Relaxed structures from a DFT study of the reaction Si-N + HBr → Si-Br + H-N of one molecule with one Si-N bond in hydrogenated amorphous silicon carbonitride (SiCN:H) with 39% H (modelled as Si36N22C28H54)

They can include metastable forms, forms that only their symmetry keeps from distorting, and reference structures, such as a clean host or a free molecule. Many lattices were held, and may come from another functional. Learned potentials proposed many of the starting structures, and made any amorphous part.

A cell of the film with the gas or its products, at a minimum along the reaction's path (1 Br, 28 C, 55 H, 22 N and 36 Si atoms), relaxed in r2SCAN+rVV10:
142
Lattice="11.2505 -0.0813 -0.3651 -0.0861 11.3931 0.3412 -0.3669 0.3356 11.7494" pbc="T T T"
Si 7.02 0.414 -0.076
H 9.131 2.85 0.096
C 9.392 3.916 0.094
Si 10.935 8.058 0.139
H 3.569 0.83 0.236
H 6.009 1.441 0.296
H 0.136 5.901 0.313
Si 3.98 6.346 0.349
Si 2.493 8.706 0.364
Si 5.397 9.022 0.383
H 9.229 9.618 0.457
N 9.437 8.658 0.704
Si 8.116 7.532 0.942
N 0.96 9.293 0.878
N 2.589 7.126 1.039
Br 1.375 2.648 1.136
H 9.473 4.255 1.129
N -0.045 6.498 1.121
N 3.885 9.45 1.176
H 6 5.201 1.299
C 5.141 5.73 1.729
C 6.579 8.373 1.659
H 8.821 11.186 1.725
C 7.741 11.329 1.856
H 0.359 3.149 2.008
H 9.631 6.251 2.052
H 7.727 0.8 2.185
Si 1.326 6.721 2.152
H 4.554 4.983 2.284
N 8.696 6.59 2.295
Si 0.897 9.582 2.57
H 9.297 9.37 2.808
Si 7.075 9.824 2.776
H -0.099 10.645 2.8
Si 5.707 7.127 2.866
H 10.957 4.704 3.023
Si 3.914 9.35 2.952
N 0.522 7.988 3.128
H 1.926 1.15 3.322
N 2.108 5.718 3.284
H 4.12 2.998 3.383
N 2.375 9.966 3.403
H 5.256 11.392 3.389
H 9.672 1.066 3.561
H 9.378 4.173 3.595
H 1.803 4.815 3.638
N 4.186 7.706 3.608
C 5.409 10.318 3.576
C 8.609 9.244 3.664
C 10.442 4.227 3.861
Si 8.559 7.378 3.868
H 10.814 3.205 3.968
N 6.878 7.01 4.17
C 1.824 0.924 4.386
H 5.272 2.067 4.374
C 4.41 2.748 4.413
Si 3.041 6.646 4.448
C 9.333 0.664 4.522
H 8.274 0.926 4.647
H 6.046 4.917 4.578
H 0.828 1.273 4.683
H 5.439 10.192 4.668
Si 0.298 8.013 4.84
Si 9.506 10.202 4.96
Si 1.778 10.521 4.952
H 6.497 6.959 5.11
C 10 6.999 5.129
H 9.885 1.178 5.319
Si 2.971 2.005 5.312
Si 4.956 4.291 5.338
C 0.067 9.842 5.34
Si 10.505 5.222 5.446
N 1.888 7.524 5.414
N 1.898 3.321 5.55
N 3.637 5.445 5.572
H 0.983 2.974 5.83
H 8.266 4.561 6.135
Si 2.306 4.674 6.497
C 9.263 4.499 6.596
H 7.888 9.302 6.576
C 8.97 9.516 6.625
C 2.414 10.031 6.634
N 0.741 5.31 6.729
H 5.008 10.751 6.737
H 6.397 2.989 6.776
H 9.48 3.435 6.783
N 3.532 1.401 6.877
Si 9.874 7.868 6.857
C 5.572 3.687 7.006
Si 2.099 8.137 7.009
H 6.769 6.071 7.066
Si 0.608 10.036 7.161
Si 3.71 11.046 7.419
H 0.663 6.001 7.48
H 8.899 0.607 7.58
H 4.24 7.517 7.65
C 0.407 8.271 7.822
Si 4.209 2.728 7.858
H 6.368 8.422 7.959
C 3.015 4.189 8.149
Si 6.336 5.04 8.066
Si 9.29 10.598 8.11
N 9.006 7.059 8.168
C 3.3 7.477 8.222
Si 9.231 5.315 8.268
H 6.393 11.214 8.46
H 2.133 3.844 8.716
H 0.321 0.286 8.839
C -0.089 10.722 8.756
N 6.028 8.63 8.898
H 6.036 1.809 9.03
H 10.516 5.022 8.977
H 7.963 3.465 9.115
C 7.794 4.552 9.13
Si 3.585 5.742 9.078
N 3.798 10.501 9.066
N 5.321 5.871 9.196
C 4.981 1.903 9.317
Si 0.43 9.009 9.539
Si 6.603 10.178 9.5
Si 3.485 8.801 9.572
C 8.413 9.825 9.56
Si 8.842 7.97 9.686
Si 4.322 0.27 9.95
Si 5.909 7.302 10.024
H 4.956 2.601 10.164
N 10.512 8.176 10.199
N 1.953 8.993 10.383
H 8.93 10.308 10.396
H 2.487 1.754 10.469
H 7.643 1.403 10.765
C 2.984 5.449 10.834
Si 7.674 5.125 10.903
H 1.888 5.418 10.888
C 7.609 7.039 10.904
C 2.875 0.863 10.985
H 3.329 4.423 11.034
C 4.501 7.993 11.005
C 5.712 10.762 11.086
H 9.999 4.34 11.357
H 1.955 11.563 11.441
H 6.408 4.631 11.508

A cell of the film with the gas or its products, at a minimum along the reaction's path (1 Br, 28 C, 55 H, 22 N and 36 Si atoms), relaxed in r2SCAN+rVV10:
142
Lattice="11.2505 -0.0813 -0.3651 -0.0861 11.3931 0.3412 -0.3669 0.3356 11.7494" pbc="T T T"
Si 6.993 0.395 -0.07
Si 10.994 7.882 0.143
H 3.541 0.795 0.231
H 8.827 2.769 0.221
C 9.19 3.804 0.194
H 10.839 5.577 0.171
Si 4.197 6.204 0.206
H 5.996 1.443 0.282
Si 2.525 8.46 0.36
Si 5.407 8.962 0.367
H 9.344 9.501 0.432
N 9.508 8.544 0.721
N 2.693 6.803 0.828
N 1.024 9.035 0.926
Si 8.127 7.497 0.965
Br 1.536 3.616 1.147
H 9.255 4.148 1.228
N -0.011 6.361 1.156
N 3.861 9.262 1.164
H 6.167 5.15 1.392
C 5.259 5.677 1.706
Si 1.567 5.85 1.661
C 6.592 8.353 1.664
H 8.784 11.137 1.716
C 7.71 11.309 1.862
H 7.728 0.785 2.189
H 4.635 4.931 2.221
H 9.494 6.031 2.216
N 8.664 6.6 2.375
H 10.53 7.689 2.502
Si 0.836 9.53 2.544
H 0.007 10.763 2.584
Si 7.028 9.819 2.791
Si 5.705 7.098 2.865
Si 3.858 9.262 2.933
H 9.248 9.413 2.892
H 10.907 4.692 3.042
H 2.316 0.982 3.169
H 4.093 3.033 3.34
N 2.048 5.704 3.279
N 0.116 8.164 3.279
H 5.152 11.36 3.295
N 2.294 9.784 3.425
C 5.322 10.298 3.531
H 9.559 1.093 3.621
N 4.161 7.644 3.569
H 9.312 4.234 3.659
H 1.802 4.806 3.703
C 8.548 9.268 3.734
C 10.385 4.26 3.896
H 10.713 3.223 3.995
Si 8.5 7.399 3.957
C 1.968 0.889 4.203
H 0.965 1.333 4.219
N 6.822 7.035 4.218
H 5.286 2.117 4.297
C 4.413 2.781 4.36
Si 2.963 6.655 4.396
H 6.024 4.955 4.538
C 9.236 0.697 4.59
H 5.342 10.225 4.629
H 8.176 0.948 4.727
Si 1.75 10.506 4.938
Si 0.195 8.085 4.962
Si 9.45 10.244 5.037
H 6.404 7.001 5.142
Si 2.996 1.986 5.247
C 9.934 7.012 5.218
Si 4.938 4.318 5.29
H 9.798 1.223 5.372
N 1.823 7.553 5.374
C 0.022 9.94 5.437
N 1.883 3.268 5.511
Si 10.504 5.233 5.481
N 3.593 5.449 5.518
H 0.963 2.913 5.768
H 8.361 4.358 6.253
Si 2.303 4.633 6.444
H 6.419 2.978 6.635
C 2.413 10.029 6.62
C 9.367 4.439 6.683
N 0.769 5.315 6.709
H 7.874 9.35 6.694
C 8.96 9.54 6.711
H 5.04 10.693 6.736
N 3.574 1.37 6.807
H 9.723 3.42 6.901
C 5.607 3.667 6.935
H 6.969 5.942 6.938
Si 9.847 7.875 6.918
Si 2.09 8.139 6.979
Si 0.625 10.074 7.221
Si 3.733 11.017 7.39
H 0.718 5.977 7.487
H 4.261 7.569 7.571
H 8.967 0.622 7.698
Si 4.252 2.697 7.791
C 0.408 8.276 7.824
H 6.471 8.49 7.914
Si 6.444 4.997 7.969
C 3.072 4.165 8.061
N 9.001 7.043 8.212
C 3.331 7.475 8.155
Si 9.334 10.602 8.201
Si 9.282 5.302 8.328
H 6.462 11.247 8.506
H 2.225 3.843 8.69
Si 3.705 5.724 8.937
N 6.115 8.661 8.854
C -0.045 10.695 8.854
H 6.027 1.777 9.044
N 5.434 5.922 9.012
N 3.797 10.469 9.044
H 8.03 3.418 9.117
C 7.83 4.5 9.129
H 10.553 5.064 9.081
C 4.961 1.872 9.287
H 0.278 11.632 9.319
Si 3.502 8.764 9.542
Si 6.644 10.19 9.532
Si 0.458 8.953 9.56
C 8.452 9.818 9.646
Si 8.864 7.947 9.73
Si 5.987 7.305 9.928
H 4.909 2.579 10.126
N 10.542 8.096 10.206
Si 4.214 11.633 10.278
N 1.987 8.894 10.382
H 2.4 1.651 10.482
H 8.976 10.299 10.478
C 3.286 5.296 10.694
H 7.626 1.359 10.763
H 3.761 4.311 10.795
H 2.215 5.127 10.817
Si 7.606 5.079 10.885
C 7.629 6.999 10.915
C 4.585 7.953 10.932
C 2.851 0.787 10.991
C 5.687 10.741 11.096
H 6.273 4.655 11.385
H 9.831 4.092 11.521
H 1.984 11.432 11.472

A cell of the film after the reaction (1 Br, 28 C, 55 H, 22 N and 36 Si atoms), relaxed in r2SCAN+rVV10:
142
Lattice="11.2505 -0.0813 -0.3651 -0.0861 11.3931 0.3412 -0.3669 0.3356 11.7494" pbc="T T T"
H 10.196 3.758 -0.199
Si 6.999 0.393 -0.074
Si 10.994 7.882 0.14
H 3.544 0.781 0.237
H 8.819 2.763 0.21
C 9.18 3.8 0.201
H 10.825 5.572 0.189
Si 4.197 6.205 0.207
H 6.006 1.448 0.272
Si 2.526 8.46 0.359
Si 5.407 8.963 0.366
H 9.35 9.508 0.453
N 9.508 8.542 0.719
N 2.694 6.805 0.83
N 1.024 9.035 0.924
Si 8.126 7.497 0.964
Br 1.538 3.616 1.146
H 9.221 4.133 1.241
N -0.01 6.363 1.156
N 3.861 9.263 1.163
H 6.165 5.148 1.393
C 5.258 5.677 1.706
Si 1.567 5.851 1.66
C 6.592 8.354 1.663
H 8.787 11.142 1.722
C 7.711 11.311 1.862
H 7.723 0.788 2.187
H 4.633 4.931 2.222
H 9.479 6.017 2.22
N 8.66 6.6 2.375
H 10.544 7.669 2.497
Si 0.835 9.528 2.543
H 0.003 10.761 2.581
Si 7.028 9.82 2.79
Si 5.705 7.098 2.864
Si 3.857 9.264 2.932
H 9.249 9.409 2.892
H 10.876 4.763 3.035
H 2.271 1.001 3.172
H 4.082 3.033 3.337
N 2.048 5.703 3.277
N 0.117 8.164 3.28
H 5.151 11.361 3.293
N 2.294 9.789 3.422
C 5.323 10.299 3.53
H 9.565 1.094 3.619
N 4.16 7.645 3.568
H 9.328 4.186 3.675
H 1.799 4.806 3.702
C 8.548 9.268 3.733
H 10.806 3.261 3.948
C 10.403 4.274 3.888
Si 8.498 7.399 3.958
C 1.949 0.891 4.213
N 6.82 7.034 4.219
H 0.942 1.323 4.261
H 5.274 2.112 4.29
C 4.404 2.78 4.357
Si 2.964 6.654 4.395
H 6.021 4.95 4.532
C 9.242 0.698 4.589
H 5.342 10.226 4.628
H 8.183 0.951 4.726
Si 1.748 10.505 4.938
Si 0.195 8.084 4.962
Si 9.452 10.244 5.037
H 6.4 7.011 5.142
Si 2.989 1.987 5.248
C 9.933 7.011 5.219
Si 4.936 4.315 5.286
H 9.805 1.225 5.37
N 1.824 7.553 5.372
C 0.023 9.937 5.436
N 1.879 3.269 5.52
Si 10.507 5.235 5.482
N 3.593 5.448 5.517
H 0.963 2.913 5.787
H 8.366 4.35 6.253
Si 2.304 4.637 6.447
H 6.417 2.976 6.63
C 2.414 10.029 6.618
C 9.372 4.435 6.683
N 0.771 5.321 6.712
H 7.875 9.352 6.695
C 8.961 9.541 6.711
H 5.039 10.694 6.734
N 3.572 1.369 6.807
H 9.731 3.417 6.902
C 5.606 3.665 6.932
H 6.972 5.939 6.937
Si 9.847 7.875 6.918
Si 2.092 8.139 6.978
Si 0.625 10.072 7.219
Si 3.733 11.017 7.389
H 0.722 5.995 7.481
H 4.263 7.568 7.571
H 8.97 0.622 7.699
Si 4.251 2.696 7.789
C 0.409 8.275 7.823
H 6.474 8.488 7.914
Si 6.444 4.994 7.968
C 3.074 4.166 8.063
N 9.001 7.041 8.212
C 3.333 7.475 8.155
Si 9.336 10.601 8.202
Si 9.284 5.299 8.328
H 6.463 11.244 8.505
H 2.225 3.844 8.69
Si 3.706 5.723 8.938
N 6.116 8.659 8.852
C -0.043 10.694 8.853
H 6.029 1.776 9.039
N 5.436 5.921 9.011
N 3.798 10.469 9.043
H 8.031 3.415 9.118
C 7.831 4.497 9.128
H 10.553 5.063 9.085
C 4.963 1.872 9.284
H 0.281 11.631 9.317
Si 3.503 8.764 9.541
Si 6.645 10.188 9.531
Si 0.459 8.952 9.559
C 8.453 9.815 9.645
Si 8.866 7.945 9.729
Si 5.988 7.304 9.928
H 4.913 2.578 10.123
N 10.544 8.093 10.204
Si 4.217 11.633 10.277
N 1.988 8.893 10.382
H 2.409 1.659 10.492
H 8.974 10.294 10.481
C 3.281 5.3 10.695
H 7.637 1.349 10.758
H 3.746 4.31 10.797
H 2.207 5.141 10.813
Si 7.604 5.078 10.883
C 7.63 6.997 10.914
C 4.586 7.953 10.932
C 2.855 0.787 10.992
C 5.689 10.74 11.095
H 6.269 4.658 11.38
H 1.984 11.434 11.462

A cell of the film after the reaction (1 Br, 28 C, 55 H, 22 N and 36 Si atoms), relaxed in r2SCAN+rVV10:
142
Lattice="11.5693 0.2679 -0.4327 0.2692 11.4984 0.0281 -0.4302 0.0328 11.6362" pbc="T T T"
C 7.881 11.09 0.058
H 8.273 3.422 0.186
Si 8.819 1.008 0.253
N 4.945 3.029 0.316
C 5.372 6.924 0.32
H 0.378 3.478 0.519
H 0.477 5.396 0.597
C 0.175 2.431 0.725
H 11.419 8.48 0.666
H 3.574 9.781 0.679
C 8.016 2.623 0.9
Si 3.42 3.7 0.93
H 4.813 10.849 0.998
Si 1.763 1.526 1.132
H 11.008 2.71 1.094
Si 3.706 6.823 1.135
H 6.175 6.828 1.055
C 0.732 8.865 1.083
Si 0.347 10.692 1.145
C 5.061 0.291 1.177
C 10.167 0.312 1.5
Si 6.278 3.117 1.463
H 10.707 1.204 1.845
H 8.575 2.889 1.815
H 6.44 4.543 1.819
Si 6.993 11.067 1.763
N 1.789 11.438 1.784
C 3.385 5.207 1.991
C 2.897 2.413 2.226
H 11.603 6.828 2.318
H 4.096 8.938 2.331
C 3.474 8.057 2.54
Si 4.314 1.257 2.552
H 4.3 5.072 2.601
Si 1.642 8.452 2.675
N 6.302 9.84 2.806
N 7.799 0.433 2.905
N 5.72 2.244 2.88
H 6.739 8.932 2.982
H 9.588 9.795 3.246
Si 9.675 11.279 3.179
C 0.917 6.861 3.325
Si 2.082 5.414 3.367
Si 2.103 11.31 3.464
Si 2.047 2.604 3.847
N 1.099 4.055 3.847
N 1.371 9.792 3.755
Si 6.877 1.506 3.923
Br 6.296 6.559 3.879
C 3.915 11.566 3.891
N 1.006 1.226 4.082
H 7.388 3.707 4.172
Si 5.41 10.432 4.202
Si 3.961 7.612 4.34
H 5.283 4.107 4.423
H 0.574 6.994 4.36
N 7.701 2.838 4.61
H 10.718 5.68 4.628
N 3.266 5.733 4.746
H 1.207 9.49 4.704
N 10.529 11.707 4.756
Si 11.361 1.555 4.865
N 10.481 3.058 4.877
C 5.918 0.46 5.098
H 2.688 7.96 5.071
Si -0.044 4.189 5.178
H 9.557 8.616 5.212
C 4.972 8.949 5.267
Si 4.143 1.027 5.419
C 3.158 2.681 5.387
Si 4.184 4.24 5.362
H 2.659 5.949 5.551
H 8.617 5.607 5.658
H 5.888 8.538 5.703
Si 8.942 3.12 5.755
H 8.359 9.725 5.879
H 6.523 0.291 5.997
C 9.353 9.293 6.049
H 4.322 9.3 6.079
H 1.55 10.123 6.186
Si 10.668 10.608 6.188
H 0.818 8.508 6.293
C 8.726 4.843 6.434
N 1.02 4.265 6.565
C 0.811 9.516 6.731
N 0.742 1.43 6.761
Si 1.905 2.773 6.818
N 3.907 0.315 6.955
N 4.651 4.601 6.961
H 7.81 4.858 7.038
H 5.296 5.387 7.043
H 9.312 8.689 6.962
N 8.498 2.033 7.095
H 9.55 5.137 7.096
H 4.792 11.01 7.099
H 7.521 2.337 7.213
H 0.532 4.539 7.42
H 7.296 10.87 7.888
C 10.643 11.484 7.878
Si 0.338 0.828 8.315
H 2.929 8.665 8.271
Si 8.81 0.892 8.369
C 2.815 2.676 8.442
Si 1.703 9.511 8.37
Si 3.314 0.818 8.471
Si 4.234 3.919 8.507
H 0.798 6.019 8.736
N 7.763 11.292 8.689
H 11.213 5.031 8.882
C 2.072 11.281 8.856
H 5.466 3.307 9.074
H 9.29 8.601 9.134
H 10.929 6.759 9.198
H 5.598 1.09 9.3
H 3.864 5.061 9.376
Si 10.929 10.335 9.401
N 0.185 2.178 9.482
C 0.129 5.719 9.551
N 0.662 8.883 9.649
C 4.677 0.707 9.741
H 6.684 9.24 9.836
C 9.43 9.341 9.939
H 8.51 2.643 10.023
Si 1.776 2.705 10.033
H 5.13 11.136 9.962
C 8.994 1.659 10.115
Si 7.795 10.205 10.086
Si 10.792 1.824 10.393
H 3.597 9.457 10.627
Si 1.92 11.262 10.686
H 9.693 8.764 10.831
C 0.055 11.284 11.044
N 1.982 4.068 11.131
Si 1.069 5.546 11.142
C 2.313 1.379 11.212
H 5.043 6.159 11.211
Si 1.396 8.517 11.225
H 6.623 11.664 11.21
C 2.776 9.732 11.299
Si 4.152 1.406 11.391
H 5.058 7.915 11.439
N 2.029 6.932 11.497

A cell of the film with the gas or its products, at a minimum along the reaction's path (1 Br, 28 C, 55 H, 22 N and 36 Si atoms), relaxed in r2SCAN+rVV10:
142
Lattice="11.5693 0.2679 -0.4327 0.2692 11.4984 0.0281 -0.4302 0.0328 11.6362" pbc="T T T"
C 7.836 11.116 0.085
Si 8.77 1.043 0.285
H 8.225 3.457 0.256
C 5.289 6.955 0.267
N 4.921 3.051 0.372
H 0.328 3.521 0.573
H 11.365 8.526 0.694
H 3.53 9.82 0.675
C 0.128 2.471 0.762
Si 3.379 3.738 0.938
H 0.62 5.366 0.941
C 7.97 2.651 0.964
H 6.078 6.84 1.019
H 4.751 10.874 1.03
H 10.964 2.743 1.133
Si 3.612 6.85 1.065
C 0.675 8.914 1.102
C 5.01 0.309 1.208
Si 1.721 1.581 1.166
Si 0.299 10.742 1.167
C 10.119 0.353 1.528
Si 6.234 3.131 1.54
Si 6.935 11.074 1.79
N 1.741 11.485 1.808
H 10.654 1.248 1.875
H 8.541 2.898 1.877
H 6.391 4.559 1.933
C 3.33 5.255 1.956
C 2.865 2.459 2.253
H 4.017 8.969 2.299
H 4.258 5.125 2.541
H 11.504 6.921 2.481
C 3.417 8.069 2.484
Si 4.264 1.286 2.58
Si 1.603 8.487 2.688
N 6.227 9.824 2.823
N 7.744 0.406 2.943
N 5.675 2.244 2.947
H 6.81 9.026 3.079
Si 9.64 11.304 3.201
H 9.591 9.816 3.267
Si 2.076 5.513 3.421
C 0.876 6.939 3.393
Si 2.066 11.367 3.489
H 5.578 6.785 3.65
N 1.395 9.819 3.787
C 3.599 0.108 3.883
Si 2.034 2.687 3.878
N 1.086 4.136 3.87
Si 6.822 1.461 3.975
Si 4.242 7.342 4.036
N 0.989 1.292 4.109
Si 5.29 10.399 4.223
H 7.235 3.643 4.266
H 0.656 7.088 4.46
N 7.656 2.793 4.641
H 5.353 4.359 4.605
H 10.693 5.736 4.622
N 3.299 5.924 4.649
N 10.228 0.254 4.736
H 1.136 9.533 4.718
Si 11.325 1.615 4.869
N 10.429 3.102 4.858
C 5.855 0.398 5.145
Si -0.089 4.233 5.191
H 9.589 8.667 5.214
C 4.699 8.825 5.16
Si 4.105 1.08 5.443
C 3.175 2.794 5.406
Si 4.094 4.497 5.374
H 8.538 5.621 5.538
Si 8.902 3.152 5.759
H 3.827 9.122 5.763
H 5.469 8.489 5.873
H 6.457 0.237 6.048
H 8.37 9.71 5.965
C 9.385 9.311 6.076
H 1.535 10.259 6.186
Si 10.656 10.672 6.205
H 0.864 8.611 6.319
C 8.619 4.896 6.356
N 0.848 4.222 6.642
C 0.824 9.627 6.738
N 0.688 1.494 6.771
Si 1.858 2.83 6.839
H 1.32 5.107 6.837
N 3.754 0.324 6.942
H 7.677 4.919 6.918
N 4.448 4.808 7.029
H 9.418 5.23 7.028
H 9.411 8.682 6.973
H 4.466 10.905 7.027
N 8.48 2.119 7.148
H 7.513 2.449 7.283
H 4.868 5.705 7.257
H 7.161 11.007 7.941
C 10.6 11.55 7.89
H 5.503 2.674 8.048
Si 0.274 0.931 8.337
Si 4.41 3.658 8.32
Br 2.43 6.465 8.262
H 3.024 9.023 8.289
Si 8.767 0.952 8.396
Si 1.704 9.679 8.376
Si 3.253 0.858 8.485
C 2.791 2.703 8.451
N 7.719 11.351 8.717
H 1.371 7.28 8.857
C 1.992 11.403 8.901
H -0.06 5.164 9.017
H 9.243 8.658 9.127
H 5.556 1.051 9.336
H 10.834 6.875 9.374
Si 10.893 10.394 9.396
N 0.138 2.253 9.518
C 11.193 5.853 9.544
H 4.753 4.379 9.564
N 0.649 8.935 9.618
C 4.612 0.717 9.769
H 6.659 9.277 9.844
H 10.344 5.254 9.897
C 9.4 9.391 9.933
Si 1.747 2.77 10.038
H 5.026 11.145 10.017
H 8.458 2.685 10.06
Si 7.76 10.251 10.098
C 8.95 1.704 10.153
Si 10.752 1.882 10.419
H 3.526 9.5 10.618
Si 1.867 11.332 10.721
H 9.665 8.808 10.82
N 1.944 4.118 11.14
C 0.005 11.328 11.064
C 2.271 1.439 11.245
H 4.976 6.193 11.156
Si 1.331 8.569 11.236
H 6.573 11.682 11.238
Si 0.944 5.535 11.292
C 2.716 9.777 11.302
Si 4.108 1.438 11.424
H 5.008 7.95 11.403
N 1.902 6.965 11.479

A cell of the film with the gas or its products, at a minimum along the reaction's path (1 Br, 28 C, 55 H, 22 N and 36 Si atoms), relaxed in r2SCAN+rVV10:
142
Lattice="11.5693 0.2679 -0.4327 0.2692 11.4984 0.0281 -0.4302 0.0328 11.6362" pbc="T T T"
C 7.833 11.134 0.071
H 8.243 3.441 0.229
Si 8.793 1.027 0.282
C 5.313 6.927 0.297
N 4.917 2.993 0.352
H 0.384 3.422 0.526
H 0.442 5.301 0.713
H 3.463 9.836 0.697
C 0.165 2.384 0.755
C 7.991 2.641 0.943
Si 3.388 3.685 0.946
H 11.367 8.493 0.859
H 10.998 2.7 1.12
Si 3.638 6.795 1.099
H 6.1 6.864 1.057
H 4.754 10.825 1.094
C 5.016 0.267 1.237
Si 1.748 1.482 1.168
Si 0.331 10.68 1.196
C 0.69 8.865 1.269
C 10.15 0.327 1.517
Si 6.246 3.113 1.502
Si 6.961 11.059 1.774
H 10.688 1.219 1.864
H 8.552 2.906 1.858
H 6.389 4.55 1.858
N 1.76 11.412 1.861
C 3.361 5.194 1.976
C 2.879 2.401 2.244
H 4.056 8.922 2.299
H 11.568 6.903 2.547
C 3.462 8.025 2.514
Si 4.3 1.266 2.601
H 4.285 5.035 2.559
Si 1.66 8.463 2.817
N 6.292 9.803 2.807
N 7.779 0.408 2.907
N 5.705 2.252 2.934
H 6.886 9.017 3.073
Si 9.665 11.294 3.188
H 9.616 9.807 3.274
Si 2.139 5.481 3.455
C 0.94 6.896 3.473
Si 2.126 11.338 3.537
H 5.65 6.703 3.582
Si 6.874 1.472 3.942
Si 2.074 2.657 3.888
N 1.14 4.113 3.906
Si 4.351 7.3 4.024
N 1.54 9.784 3.954
C 3.928 11.59 3.952
N 1.027 1.27 4.121
H 7.323 3.646 4.229
Si 5.372 10.382 4.22
H 0.717 6.992 4.545
N 7.731 2.79 4.606
H 10.759 5.726 4.677
N 3.384 5.902 4.652
N 10.507 11.752 4.764
Si 11.364 1.59 4.878
N 10.497 3.099 4.905
H 5.466 4.353 4.905
H 1.778 9.516 4.905
C 5.936 0.403 5.114
C 4.901 8.768 5.13
Si -0.019 4.226 5.238
H 9.177 8.732 5.336
C 3.225 2.772 5.416
Si 4.201 1.095 5.456
Si 4.104 4.5 5.476
H 8.56 5.612 5.5
H 8.083 10.092 5.622
H 5.761 8.42 5.725
Si 8.947 3.153 5.758
H 0.578 8.633 5.939
H 4.125 9.02 5.859
H 6.555 0.274 6.009
C 8.954 9.56 6.018
Si 10.465 10.653 6.194
C 8.642 4.902 6.331
H 2.697 10.235 6.382
N 0.941 4.23 6.687
N 0.735 1.456 6.775
H 1.504 5.077 6.801
Si 1.91 2.796 6.864
H 7.695 4.931 6.886
C 0.347 9.186 6.856
N 4.043 0.446 7.029
H 9.434 5.255 7.002
H 8.677 9.129 6.986
N 4.167 4.906 7.144
H 11.463 8.707 7.087
N 8.516 2.135 7.157
H 4.905 11.122 7.156
H 7.562 2.493 7.311
H 4.197 5.899 7.356
Si 1.958 9.835 7.595
H 7.162 11.057 7.899
C 10.588 11.502 7.896
Si 0.294 0.838 8.314
Br 3.244 8.073 8.267
Si 8.777 0.953 8.401
H 5.533 3.045 8.412
Si 3.319 0.849 8.511
C 2.796 2.661 8.501
Si 4.266 3.836 8.49
N 7.694 11.395 8.697
H 0.5 5.923 8.793
C 2.049 11.261 8.783
H 11.109 4.863 8.988
H 9.152 8.632 9.147
H 5.57 1.043 9.369
H 10.646 6.518 9.398
H 0.196 7.904 9.37
Si 10.829 10.326 9.43
N 0.163 2.131 9.519
H 4.32 4.689 9.693
C -0.065 5.587 9.671
C 4.64 0.676 9.807
H 6.523 9.367 9.806
N 0.419 8.746 9.886
C 9.274 9.391 9.938
H 5.061 11.099 10.022
Si 1.751 2.671 10.061
H 8.55 2.683 10.08
Si 7.67 10.283 10.07
C 8.981 1.674 10.159
Si 10.781 1.778 10.428
Si 1.881 11.181 10.626
H 3.495 9.325 10.69
H 9.538 8.834 10.846
N 1.946 4.035 11.149
C 0.031 11.222 11.065
H 6.315 0.255 11.235
C 2.269 1.304 11.222
Si 0.975 5.477 11.21
H 5.035 6.149 11.212
C 2.681 9.678 11.327
Si 4.105 1.365 11.442
H 5.001 7.91 11.403
Si 1.287 8.48 11.376
N 1.911 6.886 11.538
